Relaxed point defects in Zn4Mg13O17 (I4/m)

Each is one defect in a periodic cell, named by the atoms that it adds and removes. Nearby atoms may have rearranged, and its site needn't be the most stable one. Unless it was free, the lattice is the bulk crystal's, which may come from another functional.

F in place of one O atom (FMg39O50Zn12, charge +1), relaxed in r2SCAN:
102
Lattice="6.1536 -6.1536 -6.3282 -6.1536 -6.1536 -6.3282 6.1536 6.1536 -6.3282" pbc="T T T"
Mg 4.341 -7.241 -16.871
Mg 5.075 -4.354 -16.882
Mg 2.538 -8.327 -14.765
O 4.352 -7.251 -14.769
Zn 3.244 -5.433 -14.773
O 5.076 -4.357 -14.778
O 2.157 -3.587 -14.766
Zn 6.874 -3.238 -14.761
Mg 3.992 -2.559 -14.781
O 8.713 -2.161 -14.774
Zn 0.647 -9.267 -12.66
O 2.553 -8.333 -12.658
Mg 4.352 -7.23 -12.661
Mg 1.452 -6.506 -12.663
O 3.256 -5.437 -12.66
O 0.388 -4.719 -12.656
Mg 5.08 -4.363 -12.659
Mg 2.171 -3.631 -12.661
O 6.882 -3.258 -12.659
O 4.022 -2.599 -12.659
Mg 8.691 -2.178 -12.658
O 1.104 -1.771 -12.659
Mg 5.801 -1.46 -12.657
O 10.488 -1.098 -12.66
Zn 2.994 -0.853 -12.659
O 7.571 -0.39 -12.663
Mg 12.23 -0.049 -12.659
O 0.737 -9.427 -10.586
Mg 2.539 -8.326 -10.55
O 4.353 -7.25 -10.552
O 1.42 -6.544 -10.558
O 2.157 -3.587 -10.555
Zn 6.875 -3.238 -10.557
Mg 1.086 -1.805 -10.553
O 2.889 -0.711 -10.584
Mg 7.605 -0.373 -10.551
O 0.017 0.007 -10.573
Mg 4.7 0.373 -10.553
O 9.413 0.724 -10.557
O 6.538 1.423 -10.552
Mg -0.378 -7.589 -10.534
O -1.432 -5.762 -10.542
Zn 3.244 -5.433 -10.547
Mg 0.371 -4.702 -10.543
O 5.076 -4.356 -10.54
O -0.728 -2.895 -10.55
Mg 3.991 -2.558 -10.537
O 8.714 -2.16 -10.541
O 5.762 -1.428 -10.548
Mg 1.801 1.079 -10.465
Mg 5.774 -1.435 -8.451
O -0.392 -7.581 -8.437
Mg 4.34 -7.241 -8.45
O -3.264 -6.864 -8.407
Mg 1.452 -6.528 -8.447
Mg -1.453 -5.78 -8.438
O 3.26 -5.43 -8.435
O 0.385 -4.731 -8.434
Mg 5.074 -4.354 -8.436
O -2.588 -4.015 -8.413
Mg 2.172 -3.615 -8.444
O 6.889 -3.273 -8.405
Zn -0.708 -2.91 -8.449
O 4.006 -2.565 -8.44
O 1.097 -1.799 -8.447
Zn 2.918 -0.73 -8.433
O 7.573 -0.391 -8.44
Mg -0.003 -0.006 -8.434
O 4.722 0.392 -8.45
O 1.804 1.086 -8.431
Mg 6.524 1.452 -8.442
Mg 3.616 2.173 -8.436
O 5.426 3.259 -8.438
O -1.454 -5.764 -6.332
Zn 3.227 -5.429 -6.331
F -4.349 -5.069 -6.331
Mg 0.38 -4.707 -6.329
O 5.105 -4.351 -6.33
Mg -2.464 -3.936 -6.331
O 2.157 -3.59 -6.333
O -0.712 -2.892 -6.33
Mg 3.964 -2.536 -6.332
Mg 1.086 -1.799 -6.331
O 5.745 -1.392 -6.328
O 2.896 -0.725 -6.332
O -0.002 -0.003 -6.331
Mg 4.696 0.381 -6.332
Mg 1.802 1.081 -6.332
O 3.588 2.152 -6.33
Zn 5.426 3.228 -6.33
O -2.589 -4.014 -4.248
Mg 2.171 -3.615 -4.22
Zn -0.709 -2.91 -4.211
O 4.006 -2.564 -4.224
O 1.096 -1.799 -4.215
Zn 2.917 -0.73 -4.23
Mg -0.002 -0.006 -4.227
O 1.804 1.086 -4.233
Mg 3.616 2.173 -4.224
Mg 1.801 1.079 -2.2
Mg 1.086 -1.804 -2.109
O 0.017 0.006 -2.088

F in place of one O atom (FMg39O50Zn12, charge -1), loosely relaxed in r2SCAN:
102
Lattice="6.1536 -6.1536 -6.3282 -6.1536 -6.1536 -6.3282 6.1536 6.1536 -6.3282" pbc="T T T"
Mg 4.35 -7.246 -16.87
Mg 5.079 -4.367 -16.883
Mg 2.541 -8.335 -14.765
O 4.355 -7.252 -14.769
Zn 3.242 -5.442 -14.772
O 5.072 -4.363 -14.774
O 2.15 -3.574 -14.766
Zn 6.874 -3.239 -14.762
Mg 3.992 -2.56 -14.779
O 8.741 -2.152 -14.774
Zn 0.65 -9.272 -12.66
O 2.589 -8.313 -12.659
Mg 4.362 -7.233 -12.659
Mg 1.468 -6.522 -12.66
O 3.26 -5.438 -12.659
O 0.405 -4.751 -12.658
Mg 5.085 -4.373 -12.659
Mg 2.174 -3.635 -12.66
O 6.886 -3.262 -12.659
O 4.032 -2.619 -12.659
Mg 8.693 -2.177 -12.659
O 1.096 -1.788 -12.659
Mg 5.796 -1.465 -12.659
O 10.49 -1.104 -12.659
Zn 2.994 -0.848 -12.659
O 7.559 -0.408 -12.66
Mg 12.23 -0.054 -12.66
O 0.736 -9.43 -10.567
Mg 2.541 -8.335 -10.553
O 1.405 -6.565 -10.554
O 2.151 -3.575 -10.552
Zn 6.874 -3.239 -10.557
Mg 1.089 -1.804 -10.553
O 5.751 -1.411 -10.553
O 2.895 -0.719 -10.569
O 0.019 -0.001 -10.57
Mg 4.7 0.376 -10.555
O 6.556 1.401 -10.55
Mg -0.381 -7.603 -10.533
O 4.355 -7.252 -10.549
O -1.404 -5.753 -10.546
Zn 3.242 -5.441 -10.547
Mg 0.382 -4.705 -10.545
O 5.073 -4.363 -10.544
O -0.723 -2.903 -10.549
Mg 3.992 -2.56 -10.539
O 8.74 -2.153 -10.545
Mg 7.611 -0.386 -10.549
O 9.413 0.717 -10.55
Mg 1.798 1.073 -10.462
Mg 5.773 -1.449 -8.456
O -0.403 -7.565 -8.437
Mg 4.351 -7.246 -8.447
O -3.259 -6.873 -8.422
Mg 1.458 -6.54 -8.443
Mg -1.454 -5.778 -8.437
O 3.259 -5.436 -8.44
O 0.402 -4.753 -8.438
Mg 5.079 -4.366 -8.436
O -2.6 -4.029 -8.415
Mg 2.174 -3.622 -8.442
O 6.89 -3.276 -8.423
Zn -0.704 -2.917 -8.449
O 4.017 -2.591 -8.438
O 1.095 -1.808 -8.445
Zn 2.926 -0.737 -8.435
O 7.559 -0.411 -8.438
Mg -0.001 -0.011 -8.433
O 4.749 0.401 -8.446
O 1.809 1.077 -8.427
Mg 6.536 1.449 -8.443
Mg 3.621 2.168 -8.433
O 5.431 3.25 -8.441
O -1.415 -5.748 -6.332
Zn 3.23 -5.437 -6.331
F -4.321 -5.106 -6.333
Mg 0.391 -4.706 -6.33
O 5.086 -4.368 -6.331
Mg -2.462 -3.942 -6.33
O 2.149 -3.575 -6.331
O -0.708 -2.897 -6.331
Mg 3.97 -2.549 -6.331
Mg 1.088 -1.803 -6.331
O 5.738 -1.383 -6.331
O 2.905 -0.736 -6.331
O 0.004 -0.009 -6.331
Mg 4.692 0.389 -6.332
Mg 1.804 1.074 -6.332
O 3.57 2.142 -6.33
Zn 5.435 3.22 -6.331
O -2.601 -4.029 -4.246
Mg 2.174 -3.622 -4.22
Zn -0.705 -2.917 -4.212
O 4.017 -2.591 -4.224
O 1.095 -1.808 -4.217
Zn 2.926 -0.737 -4.227
Mg -0.001 -0.012 -4.229
O 1.809 1.077 -4.237
Mg 3.621 2.169 -4.227
Mg 1.799 1.073 -2.201
Mg 1.088 -1.803 -2.109
O 0.019 -0.001 -2.093

F in place of one O atom (FMg39O50Zn12, charge +1), relaxed in HSE06:
102
Lattice="6.1536 -6.1536 -6.3282 -6.1536 -6.1536 -6.3282 6.1536 6.1536 -6.3282" pbc="T T T"
Mg 4.344 -7.242 -16.87
Mg 5.074 -4.358 -16.883
Mg 2.536 -8.329 -14.765
O 4.348 -7.248 -14.769
Zn 3.241 -5.43 -14.772
O 5.076 -4.354 -14.778
O 2.155 -3.585 -14.766
Zn 6.877 -3.236 -14.762
Mg 3.989 -2.557 -14.782
O 8.715 -2.158 -14.775
Zn 0.649 -9.263 -12.659
O 2.557 -8.332 -12.658
Mg 4.357 -7.23 -12.66
Mg 1.453 -6.509 -12.661
O 3.255 -5.441 -12.659
O 0.388 -4.723 -12.658
Mg 5.081 -4.369 -12.659
Mg 2.172 -3.634 -12.66
O 6.88 -3.258 -12.659
O 4.024 -2.605 -12.66
Mg 8.689 -2.179 -12.659
O 1.102 -1.775 -12.659
Mg 5.8 -1.462 -12.658
O 10.484 -1.098 -12.659
Zn 2.995 -0.859 -12.659
O 7.569 -0.392 -12.661
Mg 12.226 -0.051 -12.659
O 0.733 -9.426 -10.584
Mg 2.536 -8.329 -10.552
O 4.348 -7.248 -10.55
O 1.418 -6.545 -10.555
O 2.155 -3.585 -10.554
Zn 6.876 -3.236 -10.556
Mg 1.087 -1.8 -10.554
O 2.891 -0.707 -10.583
O 0.017 0.007 -10.573
Mg 4.701 0.375 -10.554
O 9.411 0.72 -10.555
O 6.539 1.423 -10.552
Mg -0.381 -7.589 -10.536
O -1.43 -5.76 -10.542
Zn 3.241 -5.43 -10.547
Mg 0.373 -4.703 -10.546
O 5.076 -4.354 -10.54
O -0.724 -2.896 -10.55
Mg 3.989 -2.557 -10.537
O 8.715 -2.158 -10.541
O 5.76 -1.426 -10.549
Mg 7.603 -0.375 -10.549
Mg 1.798 1.08 -10.46
Mg 5.773 -1.435 -8.452
O 4.724 0.394 -8.45
O -0.393 -7.579 -8.439
Mg 4.344 -7.242 -8.449
O -3.263 -6.861 -8.407
Mg 1.45 -6.528 -8.444
Mg -1.453 -5.778 -8.438
O 3.258 -5.433 -8.435
O 0.385 -4.731 -8.436
Mg 5.074 -4.358 -8.435
O -2.59 -4.016 -8.413
Mg 2.174 -3.616 -8.443
O 6.887 -3.273 -8.406
Zn -0.713 -2.91 -8.449
O 4.008 -2.567 -8.44
O 1.095 -1.802 -8.448
Zn 2.919 -0.733 -8.434
O 7.572 -0.392 -8.439
Mg -0.004 -0.006 -8.434
O 1.807 1.086 -8.429
Mg 6.526 1.451 -8.442
Mg 3.618 2.176 -8.436
O 5.43 3.257 -8.44
O -1.451 -5.764 -6.332
Zn 3.226 -5.427 -6.331
F -4.347 -5.069 -6.331
Mg 0.384 -4.708 -6.33
O 5.104 -4.35 -6.331
Mg -2.458 -3.933 -6.331
O 2.157 -3.587 -6.332
O -0.707 -2.893 -6.331
Mg 3.964 -2.533 -6.331
Mg 1.087 -1.796 -6.331
O 5.744 -1.386 -6.33
O 2.898 -0.723 -6.331
O 0 -0.004 -6.331
Mg 4.694 0.385 -6.332
Mg 1.8 1.081 -6.331
O 3.585 2.151 -6.331
Zn 5.424 3.227 -6.331
O -2.59 -4.015 -4.248
Mg 2.174 -3.616 -4.22
Zn -0.713 -2.909 -4.213
O 4.008 -2.567 -4.223
O 1.095 -1.802 -4.214
Zn 2.919 -0.733 -4.228
Mg -0.004 -0.007 -4.228
O 1.807 1.085 -4.233
Mg 3.618 2.176 -4.226
Mg 1.798 1.08 -2.203
Mg 1.087 -1.8 -2.108
O 0.017 0.006 -2.088

F in place of one O atom (FMg39O50Zn12, atomic moments summing to 0.6 μB), loosely relaxed in HSE06:
102
Lattice="6.1536 -6.1536 -6.3282 -6.1536 -6.1536 -6.3282 6.1536 6.1536 -6.3282" pbc="T T T"
Mg 4.348 -7.245 -16.87
Mg 5.08 -4.365 -16.882
Mg 2.54 -8.331 -14.766
O 4.353 -7.253 -14.768
Zn 3.244 -5.437 -14.771
O 5.078 -4.36 -14.776
O 2.156 -3.583 -14.765
Zn 6.879 -3.241 -14.762
Mg 3.995 -2.561 -14.781
O 8.728 -2.161 -14.775
Zn 0.652 -9.27 -12.659
O 2.573 -8.332 -12.659
Mg 4.361 -7.233 -12.659
Mg 1.463 -6.518 -12.659
O 3.259 -5.442 -12.659
O 0.394 -4.742 -12.659
Mg 5.084 -4.373 -12.659
Mg 2.171 -3.64 -12.659
O 6.886 -3.264 -12.659
O 4.026 -2.615 -12.659
Mg 8.692 -2.18 -12.659
O 1.104 -1.784 -12.66
Mg 5.799 -1.471 -12.659
O 10.487 -1.106 -12.659
Zn 2.999 -0.859 -12.659
O 7.562 -0.401 -12.659
Mg 12.229 -0.059 -12.659
O 0.74 -9.433 -10.58
Mg 2.54 -8.331 -10.553
O 4.353 -7.252 -10.55
O 1.411 -6.555 -10.553
O 2.157 -3.583 -10.553
Zn 6.879 -3.241 -10.556
Mg 1.088 -1.806 -10.554
O 5.762 -1.422 -10.551
O 2.894 -0.718 -10.578
O 0.02 0 -10.572
Mg 4.699 0.371 -10.553
O 9.415 0.718 -10.553
O 6.546 1.406 -10.553
Mg -0.38 -7.6 -10.538
O -1.415 -5.761 -10.542
Zn 3.244 -5.437 -10.547
Mg 0.378 -4.703 -10.548
O 5.078 -4.36 -10.542
O -0.724 -2.901 -10.549
Mg 3.995 -2.561 -10.537
O 8.728 -2.162 -10.543
Mg 7.613 -0.383 -10.548
Mg 1.801 1.071 -10.458
Mg 5.774 -1.446 -8.453
O -0.392 -7.575 -8.439
Mg 4.348 -7.245 -8.449
O -3.259 -6.872 -8.413
Mg 1.459 -6.537 -8.442
Mg -1.454 -5.782 -8.437
O 3.261 -5.435 -8.437
O 0.392 -4.747 -8.438
Mg 5.08 -4.365 -8.436
O -2.595 -4.023 -8.414
Mg 2.173 -3.623 -8.442
O 6.893 -3.279 -8.41
Zn -0.709 -2.916 -8.448
O 4.013 -2.583 -8.438
O 1.098 -1.808 -8.447
Zn 2.924 -0.738 -8.434
O 7.565 -0.401 -8.437
Mg 0 -0.012 -8.434
O 4.739 0.392 -8.448
O 1.81 1.08 -8.426
Mg 6.531 1.45 -8.443
Mg 3.622 2.167 -8.436
O 5.43 3.253 -8.441
O -1.429 -5.763 -6.331
Zn 3.228 -5.435 -6.331
F -4.343 -5.078 -6.331
Mg 0.391 -4.706 -6.331
O 5.102 -4.361 -6.331
Mg -2.453 -3.942 -6.331
O 2.16 -3.583 -6.331
O -0.706 -2.897 -6.331
Mg 3.973 -2.539 -6.331
Mg 1.088 -1.802 -6.331
O 5.746 -1.385 -6.332
O 2.9 -0.733 -6.331
O 0.003 -0.008 -6.331
Mg 4.692 0.38 -6.331
Mg 1.804 1.072 -6.331
O 3.58 2.144 -6.331
Zn 5.43 3.22 -6.331
O -2.595 -4.023 -4.248
Mg 2.173 -3.623 -4.22
Zn -0.708 -2.916 -4.214
O 4.013 -2.583 -4.223
O 1.098 -1.808 -4.215
Zn 2.924 -0.738 -4.228
Mg 0 -0.012 -4.228
O 1.811 1.08 -4.235
Mg 3.623 2.167 -4.226
Mg 1.801 1.071 -2.204
Mg 1.088 -1.806 -2.109
O 0.021 0 -2.09
